Relaxed surfaces of PdCu6Au5 (P4/mmm)

Miller indices refer to the conventional cell with roughly a = 2.8 Å, c = 21.9 Å. A slab's termination, or an adsorbate's site, needn't be the most stable one. Unless it was free, the lattice is the bulk crystal's, which may come from another functional.

A (001) slab (5 Au, 6 Cu and 1 Pd atoms), relaxed in RPBE with the first 6 atoms held:
12
Lattice="2.9195 0 0 0 2.9195 0 0 0 33.5688" pbc="T T F"
Au 1.46 1.46 5.907
Cu 0 0 7.674
Au 1.46 1.46 9.513
Cu 0 0 11.328
Cu 1.46 1.46 12.791
Pd 0 0 14.443
Cu 1.46 1.46 16.098
Cu 0 0 17.56
Au 1.46 1.46 19.372
Cu 0 0 21.197
Au 1.46 1.46 22.995
Au 0 0 25.158

A (001) slab with O added as an adsorbate (25 Au, 30 Cu, 1 O and 5 Pd atoms), relaxed in RPBE with the first 30 atoms held:
61
Lattice="2.9195 5.8389 0 -5.8389 2.9195 0 0 0 33.5688" pbc="T T F"
Au -1.46 1.46 5.907
Au -4.379 4.379 5.907
Au -1.46 4.379 5.907
Au 1.46 4.379 5.907
Au -1.46 7.299 5.907
Cu 0 0 7.674
Cu -2.919 2.919 7.674
Cu 0 2.919 7.674
Cu -2.919 5.839 7.674
Cu 0 5.839 7.674
Au -1.46 1.46 9.513
Au -4.379 4.379 9.513
Au -1.46 4.379 9.513
Au 1.46 4.379 9.513
Au -1.46 7.299 9.513
Cu 0 0 11.328
Cu -2.919 2.919 11.328
Cu 0 2.919 11.328
Cu -2.919 5.839 11.328
Cu 0 5.839 11.328
Cu -1.46 1.46 12.791
Cu -4.379 4.379 12.791
Cu -1.46 4.379 12.791
Cu 1.46 4.379 12.791
Cu -1.46 7.299 12.791
Pd 0 0 14.443
Pd -2.919 2.919 14.443
Pd 0 2.919 14.443
Pd -2.919 5.839 14.443
Pd 0 5.839 14.443
Cu -1.463 1.458 16.094
Cu -4.376 4.38 16.094
Cu -1.46 4.375 16.092
Cu 1.46 4.379 16.097
Cu -1.459 7.303 16.092
Cu -2.909 5.838 17.549
Cu -0.01 5.839 17.549
Cu -5.837 2.92 17.552
Cu -2.919 2.919 17.556
Cu -0.002 2.919 17.552
Au 1.46 4.379 19.349
Au -1.46 1.46 19.364
Au -4.378 4.379 19.364
Au -1.462 4.38 19.377
Au -1.457 7.298 19.377
Cu -2.919 2.919 21.206
Cu 0.014 2.931 21.192
Cu -2.93 5.848 21.199
Cu 0.011 5.83 21.199
Cu 2.906 5.828 21.192
Au -1.441 1.453 22.977
Au -4.398 4.386 22.977
Au -1.438 4.36 22.985
Au 1.46 4.379 23.045
Au -1.481 7.318 22.985
Au -2.919 2.919 25.074
Au -2.882 5.808 25.111
Au -0.037 5.87 25.111
Au 0.018 3.074 25.298
Au -2.937 8.604 25.298
O 0 1.46 26.546

A (001) slab with O added as an adsorbate (25 Au, 30 Cu, 1 O and 5 Pd atoms), relaxed in RPBE with the first 30 atoms held:
61
Lattice="2.9195 5.8389 0 -5.8389 2.9195 0 0 0 33.5688" pbc="T T F"
Au -1.46 1.46 5.907
Au -4.379 4.379 5.907
Au -1.46 4.379 5.907
Au 1.46 4.379 5.907
Au -1.46 7.299 5.907
Cu 0 0 7.674
Cu -2.919 2.919 7.674
Cu 0 2.919 7.674
Cu -2.919 5.839 7.674
Cu 0 5.839 7.674
Au -1.46 1.46 9.513
Au -4.379 4.379 9.513
Au -1.46 4.379 9.513
Au 1.46 4.379 9.513
Au -1.46 7.299 9.513
Cu 0 0 11.328
Cu -2.919 2.919 11.328
Cu 0 2.919 11.328
Cu -2.919 5.839 11.328
Cu 0 5.839 11.328
Cu -1.46 1.46 12.791
Cu -4.379 4.379 12.791
Cu -1.46 4.379 12.791
Cu 1.46 4.379 12.791
Cu -1.46 7.299 12.791
Pd 0 0 14.443
Pd -2.919 2.919 14.443
Pd 0 2.919 14.443
Pd -2.919 5.839 14.443
Pd 0 5.839 14.443
Cu -1.46 1.46 16.087
Cu -4.379 4.378 16.096
Cu -1.458 4.379 16.096
Cu 1.458 4.379 16.096
Cu -1.46 7.3 16.096
Cu -2.919 5.839 17.545
Cu -0.004 0.005 17.554
Cu -2.915 2.914 17.554
Cu -0.005 2.915 17.554
Cu 0.005 5.843 17.554
Au -1.46 1.46 19.398
Au -4.385 4.385 19.364
Au -1.466 4.374 19.364
Au 1.466 4.385 19.364
Au -1.454 7.293 19.364
Cu 0.045 2.949 21.204
Cu -2.949 2.964 21.204
Cu -2.919 5.839 21.227
Cu -0.045 5.809 21.204
Cu -2.89 8.714 21.204
Au -1.46 1.46 22.859
Au -4.386 4.369 23.04
Au -1.449 4.372 23.04
Au 1.449 4.386 23.04
Au -1.452 7.309 23.04
Au -2.952 2.961 25.186
Au 0.042 2.952 25.186
Au -2.919 5.839 25.159
Au -0.042 5.806 25.186
Au -2.887 8.717 25.186
O -1.46 1.46 26.147

A (001) slab with O2H added as an adsorbate (25 Au, 30 Cu, 1 H, 2 O and 5 Pd atoms), relaxed in RPBE with the first 30 atoms held:
63
Lattice="2.9195 5.8389 0 -5.8389 2.9195 0 0 0 33.5688" pbc="T T F"
Au -1.46 1.46 5.907
Au -4.379 4.379 5.907
Au -1.46 4.379 5.907
Au 1.46 4.379 5.907
Au -1.46 7.299 5.907
Cu 0 0 7.674
Cu -2.919 2.919 7.674
Cu 0 2.919 7.674
Cu -2.919 5.839 7.674
Cu 0 5.839 7.674
Au -1.46 1.46 9.513
Au -4.379 4.379 9.513
Au -1.46 4.379 9.513
Au 1.46 4.379 9.513
Au -1.46 7.299 9.513
Cu 0 0 11.328
Cu -2.919 2.919 11.328
Cu 0 2.919 11.328
Cu -2.919 5.839 11.328
Cu 0 5.839 11.328
Cu -1.46 1.46 12.791
Cu -4.379 4.379 12.791
Cu -1.46 4.379 12.791
Cu 1.46 4.379 12.791
Cu -1.46 7.299 12.791
Pd 0 0 14.443
Pd -2.919 2.919 14.443
Pd 0 2.919 14.443
Pd -2.919 5.839 14.443
Pd 0 5.839 14.443
Cu -1.46 1.458 16.092
Cu -4.379 4.38 16.094
Cu -1.46 4.378 16.093
Cu 1.46 4.377 16.095
Cu -1.459 7.299 16.093
Cu -5.838 2.918 17.552
Cu -2.92 2.92 17.551
Cu -0.003 2.918 17.553
Cu -2.917 5.837 17.553
Cu 0 5.837 17.55
Au -1.46 1.455 19.365
Au -4.379 4.379 19.368
Au -1.46 4.377 19.369
Au 1.459 4.376 19.363
Au -1.458 7.298 19.364
Cu -2.924 2.917 21.199
Cu -0.003 2.93 21.198
Cu -2.912 5.829 21.199
Cu 0.003 5.83 21.204
Cu -2.921 8.751 21.196
Au -1.441 1.469 22.972
Au 1.455 4.348 23.007
Au -4.373 4.399 22.996
Au -1.459 4.375 23.027
Au -1.477 7.282 22.983
Au -0.005 0.004 25.102
Au -3.006 2.89 25.128
Au 0.089 5.875 25.139
Au -0.205 2.952 25.233
Au -2.712 5.834 25.231
O -4.384 5.611 26.761
H 1.521 4.442 27.57
O 1.467 3.535 27.942

A (001) slab with O2H added as an adsorbate (25 Au, 30 Cu, 1 H, 2 O and 5 Pd atoms), relaxed in RPBE with the first 30 atoms held:
63
Lattice="2.9195 5.8389 0 -5.8389 2.9195 0 0 0 33.5688" pbc="T T F"
Au 0 0 5.909
Au -2.919 2.919 5.909
Au 0 2.919 5.909
Au -2.919 5.839 5.909
Au 0 5.839 5.909
Au -1.46 1.46 8.071
Au -4.379 4.379 8.071
Au -1.46 4.379 8.071
Au 1.46 4.379 8.071
Au -1.46 7.299 8.071
Cu 0 0 9.87
Cu -2.919 2.919 9.87
Cu 0 2.919 9.87
Cu -2.919 5.839 9.87
Cu 0 5.839 9.87
Au -1.46 1.46 11.695
Au -4.379 4.379 11.695
Au -1.46 4.379 11.695
Au 1.46 4.379 11.695
Au -1.46 7.299 11.695
Cu 0 0 13.512
Cu -2.919 2.919 13.512
Cu 0 2.919 13.512
Cu -2.919 5.839 13.512
Cu 0 5.839 13.512
Cu -1.46 1.46 14.974
Cu -4.379 4.379 14.974
Cu -1.46 4.379 14.974
Cu 1.46 4.379 14.974
Cu -1.46 7.299 14.974
Pd -5.838 2.919 16.624
Pd -2.919 2.921 16.625
Pd 0.002 2.919 16.625
Pd -2.921 5.839 16.626
Pd 0 5.838 16.624
Cu -1.458 1.459 18.272
Cu -4.379 4.377 18.283
Cu -1.458 4.381 18.276
Cu 1.459 4.38 18.282
Cu -1.461 7.298 18.276
Cu -2.915 2.912 19.737
Cu -0.008 2.923 19.732
Cu -2.912 5.834 19.735
Cu 0.001 5.847 19.739
Cu 2.919 5.838 19.735
Au -4.393 4.373 21.533
Au 1.477 4.385 21.536
Au -1.46 1.48 21.578
Au -1.457 4.377 21.574
Au -1.455 7.277 21.575
Cu -5.834 2.922 23.419
Cu 0.103 2.926 23.419
Cu -2.993 2.972 23.386
Cu -3.013 5.826 23.411
Cu 0.073 5.784 23.388
Au -1.481 1.525 25.1
Au -1.46 4.376 25.089
Au -1.443 7.229 25.096
Au -4.402 4.252 25.282
Au 1.471 4.507 25.272
O -4.134 5.826 26.941
O 0.625 2.952 27.942
H 1.062 2.468 28.669

A (001) slab with O2H added as an adsorbate (25 Au, 30 Cu, 1 H, 2 O and 5 Pd atoms), relaxed in RPBE with the first 30 atoms held:
63
Lattice="2.9195 5.8389 0 -5.8389 2.9195 0 0 0 33.5688" pbc="T T F"
Au 0 0 5.909
Au -2.919 2.919 5.909
Au 0 2.919 5.909
Au -2.919 5.839 5.909
Au 0 5.839 5.909
Au -1.46 1.46 8.071
Au -4.379 4.379 8.071
Au -1.46 4.379 8.071
Au 1.46 4.379 8.071
Au -1.46 7.299 8.071
Cu 0 0 9.87
Cu -2.919 2.919 9.87
Cu 0 2.919 9.87
Cu -2.919 5.839 9.87
Cu 0 5.839 9.87
Au -1.46 1.46 11.695
Au -4.379 4.379 11.695
Au -1.46 4.379 11.695
Au 1.46 4.379 11.695
Au -1.46 7.299 11.695
Cu 0 0 13.512
Cu -2.919 2.919 13.512
Cu 0 2.919 13.512
Cu -2.919 5.839 13.512
Cu 0 5.839 13.512
Cu -1.46 1.46 14.974
Cu -4.379 4.379 14.974
Cu -1.46 4.379 14.974
Cu 1.46 4.379 14.974
Cu -1.46 7.299 14.974
Pd 0.001 0.001 16.627
Pd -2.92 2.92 16.627
Pd -0.001 2.918 16.626
Pd -2.921 5.839 16.625
Pd 0 5.839 16.62
Cu -1.463 1.458 18.279
Cu -4.381 4.382 18.287
Cu -1.46 4.383 18.275
Cu 1.456 4.379 18.274
Cu -1.456 7.295 18.276
Cu -2.917 2.917 19.734
Cu -0.007 2.928 19.736
Cu -2.916 5.845 19.736
Cu -0.002 5.835 19.743
Cu 2.914 5.831 19.731
Au -4.379 4.381 21.518
Au -1.472 1.467 21.56
Au -1.451 4.368 21.574
Au 1.468 4.391 21.574
Au -1.474 7.291 21.569
Cu 0.07 2.852 23.418
Cu -5.782 3.004 23.412
Cu -2.983 2.971 23.406
Cu -2.984 5.767 23.415
Cu -0.008 5.843 23.377
Au -1.517 1.487 25.133
Au -1.408 4.355 25.125
Au 1.48 4.437 25.125
Au -1.49 7.252 25.115
Au -4.417 4.389 25.342
O -3.829 4.121 27.418
O -4.184 5.244 28.241
H 0.821 2.013 28.649
